Relaxed surfaces of BaPdSi (P213)

Miller indices refer to the conventional cell with roughly a = 6.7 Å. A slab's termination, or an adsorbate's site, needn't be the most stable one. Unless it was free, the lattice is the bulk crystal's, which may come from another functional.

A (110) slab (8 Ba, 8 Pd and 8 Si atoms), relaxed in RPBE:
24
Lattice="6.7981 0 0 0 9.6139 0 0 0 25.2389" pbc="T T F"
Ba 0.972 0.305 8.108
Ba 2.545 5.81 8.919
Si 4.434 8.66 9.05
Pd 0.563 3.348 9.395
Pd 6.184 7.269 9.847
Si 5.655 4.94 9.959
Si 2.454 2.384 10.465
Pd 2.759 9.581 10.498
Ba 5.808 1.304 11.399
Pd 4.039 3.931 11.446
Si 1.039 8.109 11.383
Ba 4.334 7.183 12.547
Ba 0.935 4.834 12.692
Ba 2.409 1.1 13.84
Pd 0.64 8.086 13.793
Si 4.438 3.908 13.856
Pd 6.158 2.437 14.741
Si 5.853 0.019 14.774
Si 2.256 7.077 15.28
Pd 2.785 4.748 15.392
Pd 3.962 8.67 15.844
Si 1.035 3.357 16.189
Ba 5.944 6.207 16.32
Ba 4.371 2.098 17.131

A (110) slab with N added as an adsorbate (8 Ba, 1 N, 8 Pd and 8 Si atoms), relaxed in RPBE with the first 16 atoms held:
25
Lattice="6.7981 0 0 0 9.6139 0 0 0 25.2389" pbc="T T F"
Ba 0.972 0.305 6.858
Ba 2.545 5.81 7.669
Si 4.434 8.66 7.8
Pd 0.563 3.348 8.145
Pd 6.184 7.269 8.597
Si 5.655 4.94 8.709
Si 2.454 2.384 9.215
Pd 2.759 9.581 9.248
Ba 5.808 1.304 10.149
Si 1.039 8.109 10.133
Pd 4.039 3.931 10.196
Ba 4.334 7.183 11.297
Ba 0.935 4.834 11.442
Pd 0.64 8.086 12.543
Ba 2.409 1.1 12.59
Si 4.438 3.908 12.606
Pd 6.135 2.366 13.334
Si 5.854 9.594 13.558
Si 2.219 7.031 14.01
Pd 2.724 4.699 14.135
Pd 3.916 8.647 14.544
Si 0.847 3.427 14.937
Ba 5.943 6.227 15.323
Ba 4.631 2.259 16.044
N 6.592 3.831 16.182

A (110) slab with N added as an adsorbate (8 Ba, 1 N, 8 Pd and 8 Si atoms), relaxed in RPBE with the first 16 atoms held:
25
Lattice="6.7981 0 0 0 9.6139 0 0 0 25.2389" pbc="T T F"
Ba 0.972 0.305 6.858
Ba 2.545 5.81 7.669
Si 4.434 8.66 7.8
Pd 0.563 3.348 8.145
Pd 6.184 7.269 8.597
Si 5.655 4.94 8.709
Si 2.454 2.384 9.215
Pd 2.759 9.581 9.248
Ba 5.808 1.304 10.149
Si 1.039 8.109 10.133
Pd 4.039 3.931 10.196
Ba 4.334 7.183 11.297
Ba 0.935 4.834 11.442
Pd 0.64 8.086 12.543
Ba 2.409 1.1 12.59
Si 4.438 3.908 12.606
Pd 6.023 2.352 13.468
Si 5.841 9.564 13.53
Si 2.197 6.925 14.003
Pd 2.734 4.625 14.171
Pd 3.904 8.538 14.472
Si 0.858 3.182 15.037
Ba 5.833 6.106 15.033
N 2.402 2.499 15.054
Ba 4.467 1.755 16.106

A (110) slab with N2 added as an adsorbate (8 Ba, 2 N, 8 Pd and 8 Si atoms), relaxed in RPBE with the first 16 atoms held:
26
Lattice="6.7981 0 0 0 9.6139 0 0 0 25.2389" pbc="T T F"
Ba 0.972 0.305 6.858
Ba 2.545 5.81 7.669
Si 4.434 8.66 7.8
Pd 0.563 3.348 8.145
Pd 6.184 7.269 8.597
Si 5.655 4.94 8.709
Si 2.454 2.384 9.215
Pd 2.759 9.581 9.248
Ba 5.808 1.304 10.149
Si 1.039 8.109 10.133
Pd 4.039 3.931 10.196
Ba 4.334 7.183 11.297
Ba 0.935 4.834 11.442
Pd 0.64 8.086 12.543
Ba 2.409 1.1 12.59
Si 4.438 3.908 12.606
Si 5.855 0.024 13.527
Pd 6.154 2.439 13.489
Si 2.251 7.064 14.022
Pd 2.783 4.74 14.143
Pd 3.96 8.658 14.575
Si 1.027 3.36 14.938
Ba 5.936 6.203 15.08
Ba 4.383 2.074 15.924
N 5.457 1.886 18.989
N 5.88 1.842 20.019

A (110) slab with N2 added as an adsorbate (8 Ba, 2 N, 8 Pd and 8 Si atoms), relaxed in RPBE with the first 16 atoms held:
26
Lattice="6.7981 0 0 0 9.6139 0 0 0 25.2389" pbc="T T F"
Ba 0.972 0.305 6.858
Ba 2.545 5.81 7.669
Si 4.434 8.66 7.8
Pd 0.563 3.348 8.145
Pd 6.184 7.269 8.597
Si 5.655 4.94 8.709
Si 2.454 2.384 9.215
Pd 2.759 9.581 9.248
Ba 5.808 1.304 10.149
Si 1.039 8.109 10.133
Pd 4.039 3.931 10.196
Ba 4.334 7.183 11.297
Ba 0.935 4.834 11.442
Pd 0.64 8.086 12.543
Ba 2.409 1.1 12.59
Si 4.438 3.908 12.606
Si 5.857 0.025 13.532
Pd 6.154 2.441 13.497
Si 2.253 7.065 14.023
Pd 2.783 4.74 14.143
Pd 3.959 8.662 14.574
Si 1.029 3.36 14.943
Ba 5.938 6.204 15.081
Ba 4.361 2.078 15.931
N 3.615 1.661 19.165
N 3.245 1.524 20.205

A (110) slab with N2 added as an adsorbate (8 Ba, 2 N, 8 Pd and 8 Si atoms), relaxed in RPBE with the first 16 atoms held:
26
Lattice="6.7981 0 0 0 9.6139 0 0 0 25.2389" pbc="T T F"
Ba 0.972 0.305 6.858
Ba 2.545 5.81 7.669
Si 4.434 8.66 7.8
Pd 0.563 3.348 8.145
Pd 6.184 7.269 8.597
Si 5.655 4.94 8.709
Si 2.454 2.384 9.215
Pd 2.759 9.581 9.248
Ba 5.808 1.304 10.149
Si 1.039 8.109 10.133
Pd 4.039 3.931 10.196
Ba 4.334 7.183 11.297
Ba 0.935 4.834 11.442
Pd 0.64 8.086 12.543
Ba 2.409 1.1 12.59
Si 4.438 3.908 12.606
Pd 6.13 2.428 13.476
Si 5.887 0.021 13.556
Si 2.277 7.149 14.022
Pd 2.808 4.824 14.141
Pd 3.987 8.712 14.592
Si 1.102 3.321 14.917
Ba 5.958 6.19 15.186
Ba 4.398 2.199 16.034
N 0.168 3.725 16.319
N 6.129 4.045 17.151
